Relaxed crystal structures

Cs2CO3 (P63/mmc), relaxed in r2SCAN:
{"group": "P6_3/mmc", "cell": {"a": 6.297, "c": 7.528}, "sites": [["Cs", "2a", 0, 0, 0], ["Cs", "2c", "1/3", "2/3", 0.25], ["C", "2d", "1/3", "2/3", 0.75], ["O", "6h", 0.7852, 0.5704, 0.25]]}

Tl2CO3 (Cmc21), relaxed in r2SCAN:
{"group": "Cmc2_1", "cell": {"a": 5.517, "b": 10.334, "c": 7.604}, "sites": [["Tl", "4a", 0, -0.0008, 0], ["Tl", "4a", 0, 0.3177, 0.2452], ["C", "4a", 0, 0.67, 0.2228], ["O", "4a", 0, 0.7595, 0.1036], ["O", "8b", 0.2028, 0.6257, 0.2811]]}

Ba2ZnO3 (Cmcm), relaxed in r2SCAN:
{"group": "Cmcm", "cell": {"a": 9.911, "b": 6.872, "c": 5.93}, "sites": [["Ba", "8g", 0.168, 0.6634, 0.25], ["Zn", "4c", 0, 0.0924, 0.25], ["O", "8e", 0.1452, 0, 0], ["O", "4c", 0, 0.3764, 0.25]]}

Ba2BeO3 (Cmcm), relaxed in r2SCAN:
{"group": "Cmcm", "cell": {"a": 11.894, "b": 5.923, "c": 5.438}, "sites": [["Ba", "8g", 0.1455, 0.254, 0.25], ["Be", "4c", 0, 0.828, 0.25], ["O", "4a", 0, 0, 0], ["O", "8g", 0.1248, 0.6921, 0.25]]}

La4O4(O2)F2 (Cmm2), relaxed in r2SCAN:
{"group": "Cmm2", "cell": {"a": 8.589, "b": 7.985, "c": 5.665}, "sites": [["La", "4d", 0.2749, 0, 0.02], ["La", "4e", 0, 0.2653, 0.4902], ["O", "2a", 0, 0, 0.0998], ["O", "2a", 0, 0, 0.8334], ["O", "2b", 0, 0.5, 0.2565], ["O", "2b", 0, 0.5, 0.742], ["O", "4c", 0.25, 0.25, 0.2729], ["F", "4c", 0.25, 0.25, 0.7535]]}

La4O4(O2)F2 (Pmm2), relaxed in r2SCAN:
{"group": "Pmm2", "cell": {"a": 4.008, "b": 4.2, "c": 11.91}, "sites": [["La", "1a", 0, 0, 0], ["O", "2h", 0.5, 0.176, 0.1301], ["La", "1d", 0.5, 0.5, 0.3064], ["O", "1c", 0.5, 0, 0.4043], ["O", "1b", 0, 0.5, 0.4065], ["La", "1a", 0, 0, 0.5144], ["F", "1c", 0.5, 0, 0.6448], ["F", "1b", 0, 0.5, 0.6488], ["La", "1d", 0.5, 0.5, 0.7929], ["O", "1c", 0.5, 0, 0.8831], ["O", "1b", 0, 0.5, 0.9031]]}

Tl2SeO3 (Cmc21), relaxed in r2SCAN:
{"group": "Cmc2_1", "cell": {"a": 6.588, "b": 10.022, "c": 7.773}, "sites": [["Tl", "4a", 0, -0.0004, 0], ["Tl", "4a", 0, 0.324, 0.2443], ["Se", "4a", 0, 0.6613, 0.2615], ["O", "4a", 0, 0.74, 0.0667], ["O", "8b", 0.1998, 0.5539, 0.2507]]}

La4O4(O2)F2 (Cmm2), relaxed in r2SCAN:
{"group": "Cmm2", "cell": {"a": 5.758, "b": 5.789, "c": 12.008}, "sites": [["La", "2a", 0, 0, 0], ["O", "4d", 0.1289, 0, 0.1923], ["La", "2b", 0, 0.5, 0.3095], ["O", "4c", 0.25, 0.25, 0.4167], ["La", "2a", 0, 0, 0.5165], ["F", "4c", 0.25, 0.25, 0.6612], ["La", "2b", 0, 0.5, 0.7928], ["O", "4c", 0.25, 0.25, 0.9013]]}

Ba2BeO3 (Cmc21), relaxed in r2SCAN:
{"group": "Cmc2_1", "cell": {"a": 5.818, "b": 9.546, "c": 8.151}, "sites": [["Ba", "4a", 0, 0.0015, 0], ["Ba", "4a", 0, 0.3098, 0.2573], ["Be", "4a", 0, 0.6241, 0.1938], ["O", "4a", 0, 0.7457, 0.0663], ["O", "8b", 0.2279, 0.5565, 0.2516]]}
